Relaxed surfaces of Na5V2N5 (C2/m)

Miller indices refer to the conventional cell with roughly a = 11.2 Å, b = 3.2 Å, c = 8.8 Å, beta = 105.0°. A slab's termination, or an adsorbate's site, needn't be the most stable one. Unless it was free, the lattice is the bulk crystal's, which may come from another functional.

A (100) slab (10 N, 10 Na and 4 V atoms), relaxed in r2SCAN:
24
Lattice="3.1883 0 0 0 8.7687 0 0 0 25.1599" pbc="T T F"
Na 0 7.737 7.63
Na 1.594 3.657 8.2
N 1.594 0.662 8.572
N 0 5.659 8.839
V 0 1.141 9.503
N 0 2.963 9.869
Na 1.594 7.322 9.97
V 0 4.768 10.28
N 0 0.23 10.946
N 1.594 5.153 11.26
Na 1.594 2.659 11.647
Na 0 6.9 12.439
Na 1.594 0.433 12.721
Na 0 4.674 13.513
N 0 2.18 13.9
N 1.594 7.103 14.214
V 1.594 2.565 14.879
Na 0 0.012 15.19
N 1.594 4.371 15.291
V 1.594 6.192 15.657
N 1.594 1.674 16.321
N 0 6.672 16.588
Na 0 3.676 16.959
Na 1.594 8.364 17.53

A (001) slab (20 N, 20 Na and 8 V atoms), relaxed in r2SCAN:
48
Lattice="5.7582 0 0 1.7653 6.1273 0 0 0 31.7569" pbc="T T F"
Na 5.189 0.163 7.583
Na 3.589 3.932 8.369
Na 2.536 0.981 8.522
N 4.648 1.969 8.836
N 5.53 5.065 8.835
N 2.397 5.95 9.736
N 1.545 2.873 9.824
V 5.862 1.652 9.97
V 6.741 4.675 9.956
Na 3.174 0.745 10.89
Na 4.008 3.817 10.859
N 5.174 1.832 11.67
N 6.058 4.888 11.661
Na 1.434 2.906 12.342
Na 2.316 5.97 12.319
V 4.354 2.067 13.309
V 5.238 5.124 13.303
N 2.905 0.821 13.389
N 3.784 3.888 13.391
N 5.408 1.761 14.601
N 6.293 4.822 14.596
Na 1.798 2.8 14.808
Na 2.679 5.864 14.8
Na 3.572 0.627 15.876
Na 4.455 3.697 15.881
Na 0.471 1.523 16.948
Na 1.355 4.587 16.957
N 2.619 2.562 17.156
N 3.499 5.629 17.161
N 4.243 0.435 18.366
V 3.673 2.256 18.448
N 5.122 3.502 18.368
V 4.554 5.327 18.454
Na 0.835 1.417 19.415
Na 1.718 4.481 19.438
N 2.853 2.492 20.087
N 3.734 5.563 20.096
Na 4.018 0.506 20.898
Na 4.852 3.579 20.867
V 2.164 2.671 21.787
V 3.051 5.776 21.801
N 0.723 1.45 21.933
N 1.637 4.5 22.021
N 3.379 2.355 22.921
N 4.262 5.385 22.921
Na 5.49 3.342 23.235
Na 4.438 0.391 23.388
Na 2.837 4.161 24.173

A (31-1) slab (25 N, 25 Na and 10 V atoms), relaxed in r2SCAN:
60
Lattice="7.3134 0 0 3.5073 8.5188 0 0 0 25.8285" pbc="T T F"
Na 6.407 4.069 6.428
Na 1.82 0.96 6.854
Na 5.612 0.274 7.183
N 7.047 7.771 7.361
N 7.027 2.065 7.531
Na 2.522 5.139 7.865
N 4.808 5.605 7.983
V 6.519 6.37 8.196
N 7.605 4.91 8.257
N 2.367 2.74 8.389
Na 4.816 2.936 8.505
V 7.997 3.024 8.647
Na 3.056 0.722 9.355
V 4.62 5.681 9.788
N 5.991 6.908 9.954
Na 8.413 7.484 10.109
Na 0.163 0.153 10.418
N 2.928 6.073 10.366
N 5.156 1.242 10.512
N 7.661 2.674 10.549
N 5.157 4.159 10.519
Na 7.548 5.084 10.652
Na 2.874 3.205 10.816
V 5.939 2.61 11.168
V 2.744 6.128 12.235
Na 6.086 7.923 12.252
N 8.223 6.35 12.74
Na 5.563 5.328 12.765
N 3.742 7.397 12.779
Na 5.229 0.262 12.914
N 3.326 4.521 12.914
N 2.909 1.645 13.05
N 5.741 2.692 13.089
Na 8.402 3.714 13.063
Na 0.565 1.119 13.577
V 3.907 2.914 13.593
V 8.026 6.432 14.661
Na 3.777 5.838 15.012
Na 6.417 3.958 15.176
N 8.807 4.884 15.309
N 6.304 6.368 15.279
N 8.809 7.8 15.317
Na 2.981 0.37 15.41
N 3.723 2.969 15.462
Na 5.552 1.558 15.72
N 7.973 2.134 15.874
V 2.031 3.362 16.041
Na 3.595 8.32 16.473
V 5.968 6.018 17.182
Na 9.149 6.106 17.323
N 4.284 6.303 17.439
V 7.446 2.673 17.632
N 6.36 4.132 17.571
N 1.843 3.437 17.846
Na 4.129 3.904 17.963
N 6.938 6.977 18.297
N 6.918 1.272 18.467
Na 4.845 0.25 18.645
Na 4.831 8.082 18.974
Na 7.557 4.973 19.401
